Relaxed structures: MgTlO6I

In MgTlO6I, every I atom was replaced by Cl or Br. Each began in the structure of MgTlO6I, and the atoms and the lattice relaxed within its symmetry.

MgTlO6I (P312), relaxed in WC (GPAW):
{"group": "P312", "cell": {"a": 5.241, "c": 4.688}, "sites": [["I", "1f", "2/3", "1/3", 0.5], ["Mg", "1d", "1/3", "2/3", 0.5], ["O", "6l", 0.3694, 0.0164, 0.7288], ["Tl", "1a", 0, 0, 0]]}

MgTlO6I (P312), relaxed in SCAN (VASP):
{"group": "P312", "cell": {"a": 5.178, "c": 4.675}, "sites": [["I", "1f", "2/3", "1/3", 0.5], ["Mg", "1d", "1/3", "2/3", 0.5], ["O", "6l", 0.3737, 0.0215, 0.7242], ["Tl", "1a", 0, 0, 0]]}

MgTlO6Cl (P312), unstable to distortion according to a learned potential, relaxed in SCAN (VASP):
{"group": "P312", "cell": {"a": 4.945, "c": 4.585}, "sites": [["Cl", "1f", "2/3", "1/3", 0.5], ["Mg", "1d", "1/3", "2/3", 0.5], ["O", "6l", 0.3968, 0.0464, 0.7097], ["Tl", "1a", 0, 0, 0]]}

MgTlO6Br (P312), relaxed in WC (GPAW):
{"group": "P312", "cell": {"a": 5.109, "c": 4.658}, "sites": [["Br", "1f", "2/3", "1/3", 0.5], ["Mg", "1d", "1/3", "2/3", 0.5], ["O", "6l", 0.3813, 0.0287, 0.7226], ["Tl", "1a", 0, 0, 0]]}

MgTlO6Br (P312), relaxed in SCAN (VASP):
{"group": "P312", "cell": {"a": 5.066, "c": 4.652}, "sites": [["Br", "1f", "2/3", "1/3", 0.5], ["Mg", "1d", "1/3", "2/3", 0.5], ["O", "6l", 0.3836, 0.0307, 0.7195], ["Tl", "1a", 0, 0, 0]]}

MgTlO6Br (P312), held on the lattice of MgTlO6I, relaxed in SCAN (VASP):
{"group": "P312", "cell": {"a": 5.178, "c": 4.675}, "sites": [["Br", "1f", "2/3", "1/3", 0.5], ["Mg", "1d", "1/3", "2/3", 0.5], ["O", "6l", 0.3854, 0.0331, 0.7176], ["Tl", "1a", 0, 0, 0]]}
